Relaxed structures: Fm-3m Al(100) on Fd-3m SrPd2(100)

4 cells of Al(100) on 1 of SrPd2(100), with [01-1] along [011]; the film is strained by −1.5% and −1.5% in the plane and +1.9% along its normal. The learned potential PET-MAD placed the film on the substrate, for up to three pairs of terminations. DFT then relaxed up to 6 Å on each side of the interface, with the rest of the substrate held and the rest of the film rigid, and the same atoms of each slab alone.

The interface (Al24Pd12Sr6), relaxed in r2SCAN+rVV10:
42
Lattice="5.5391 0 0 0 5.5391 0 0 0 35.84" pbc="T T F"
Sr 5.537 0.005 6.573
Pd 1.424 2.771 7.668
Pd 4.11 2.77 7.671
Sr 2.768 0.003 8.715
Pd 0.001 1.378 9.557
Pd 0.002 4.167 9.555
Sr 2.769 2.772 10.6
Pd 1.384 0.002 11.541
Pd 4.156 0.003 11.542
Sr 5.538 2.772 12.549
Pd 2.77 1.383 13.488
Pd 2.771 4.155 13.488
Sr 0.002 0.002 14.446
Pd 1.394 2.766 15.447
Pd 4.147 2.766 15.448
Sr 2.772 5.53 16.366
Pd 0.002 1.38 17.486
Pd 0.003 4.148 17.486
Al 1.437 2.763 19.021
Al 4.107 2.764 19.02
Al 1.365 5.533 19.2
Al 4.18 5.533 19.2
Al 0.003 1.401 21.141
Al 2.773 1.395 21.12
Al 0.003 4.124 21.141
Al 2.773 4.13 21.12
Al 1.389 2.762 23.203
Al 4.157 2.762 23.203
Al 1.384 5.531 23.197
Al 4.162 5.531 23.197
Al 0.003 1.377 25.241
Al 2.773 1.377 25.241
Al 0.003 4.146 25.241
Al 2.773 4.146 25.241
Al 1.386 2.761 27.282
Al 4.155 2.761 27.282
Al 1.386 5.53 27.282
Al 4.155 5.53 27.282
Al 0.002 1.374 29.334
Al 2.771 1.374 29.334
Al 0.002 4.144 29.334
Al 2.771 4.144 29.334

The strained slab of Fm-3m Al(100) alone (Al24), relaxed in r2SCAN+rVV10:
24
Lattice="5.5391 0 0 0 5.5391 0 0 0 24" pbc="T T F"
Al 1.391 2.761 6.869
Al 4.16 2.761 6.869
Al 1.391 5.53 6.869
Al 4.16 5.53 6.869
Al 0.006 1.376 8.897
Al 2.776 1.376 8.897
Al 0.006 4.145 8.897
Al 2.776 4.145 8.897
Al 1.391 2.761 10.973
Al 4.161 2.761 10.973
Al 1.391 5.53 10.973
Al 4.161 5.53 10.973
Al 0.007 1.376 13.019
Al 2.777 1.376 13.019
Al 0.007 4.146 13.019
Al 2.777 4.146 13.019
Al 1.39 2.76 15.059
Al 4.159 2.76 15.059
Al 1.39 5.529 15.059
Al 4.159 5.529 15.059
Al 0.005 1.374 17.112
Al 2.775 1.374 17.112
Al 0.005 4.143 17.112
Al 2.775 4.143 17.112

The interface (Al24Pd12Sr6), relaxed in r2SCAN+rVV10:
42
Lattice="5.5391 0 0 0 5.5391 0 0 0 36" pbc="T T F"
Pd 1.433 2.768 6.512
Sr 2.761 0 6.896
Pd 5.51 1.389 8.243
Pd 5.514 4.15 8.245
Sr 2.806 2.771 9.137
Pd 1.385 0.001 10.125
Pd 4.124 0.001 10.102
Sr 0.012 2.77 11.086
Pd 2.77 1.385 12.067
Pd 2.77 4.154 12.067
Sr 0.032 0.001 13.032
Pd 1.383 2.771 14.013
Pd 4.175 2.771 14.007
Sr 2.846 0.004 14.912
Pd 0.017 1.409 16.032
Pd 0.02 4.148 16.019
Sr 2.792 2.777 16.773
Pd 1.482 0.001 17.849
Al 5.355 1.435 18.959
Al 5.374 4.118 19.009
Al 2.684 1.372 19.532
Al 2.692 4.181 19.534
Al 4.157 0.01 21.322
Al 1.238 2.776 21.308
Al 4.117 2.776 21.348
Al 1.279 0.008 21.377
Al 2.705 1.391 23.395
Al 5.476 1.395 23.421
Al 2.704 4.166 23.393
Al 5.475 4.162 23.422
Al 1.32 0.009 25.457
Al 4.09 0.009 25.457
Al 1.32 2.778 25.457
Al 4.09 2.778 25.457
Al 2.703 1.392 27.497
Al 5.472 1.392 27.497
Al 2.703 4.162 27.497
Al 5.472 4.162 27.497
Al 1.319 0.006 29.55
Al 4.088 0.006 29.55
Al 1.319 2.776 29.55
Al 4.088 2.776 29.55

The interface (Al24Pd12Sr6), relaxed in r2SCAN+rVV10:
42
Lattice="5.5391 0 0 0 5.5391 0 0 0 35.84" pbc="T T F"
Pd 1.396 2.767 6.612
Pd 4.146 2.767 6.616
Sr 2.775 0.001 6.958
Pd 0.003 1.371 8.461
Pd 0.003 4.17 8.459
Sr 2.769 2.772 9.309
Pd 1.405 0.001 10.324
Pd 4.138 0.001 10.324
Sr 0 2.77 11.283
Pd 2.771 1.38 12.291
Pd 2.771 4.147 12.294
Sr 0.002 5.535 13.204
Pd 1.344 2.75 14.239
Pd 4.195 2.75 14.24
Sr 2.771 5.503 15.034
Pd 5.538 4.163 16.462
Pd 5.537 1.392 16.563
Sr 2.768 2.699 16.787
Al 1.349 0.053 18.261
Al 4.186 0.053 18.265
Al 5.536 2.916 18.695
Al 2.762 3.704 19.51
Al 1.332 2.195 21.049
Al 4.191 2.194 21.046
Al 1.313 5.091 21.1
Al 4.202 5.091 21.106
Al 2.759 0.866 23.095
Al 2.758 3.636 23.062
Al 5.528 3.643 23.093
Al 5.529 0.886 23.158
Al 1.374 2.26 25.172
Al 4.144 2.26 25.172
Al 1.374 5.03 25.172
Al 4.144 5.03 25.172
Al 2.757 0.874 27.212
Al 5.526 0.874 27.212
Al 2.757 3.644 27.212
Al 5.526 3.644 27.212
Al 1.373 2.258 29.265
Al 4.142 2.258 29.265
Al 1.373 5.027 29.265
Al 4.142 5.027 29.265
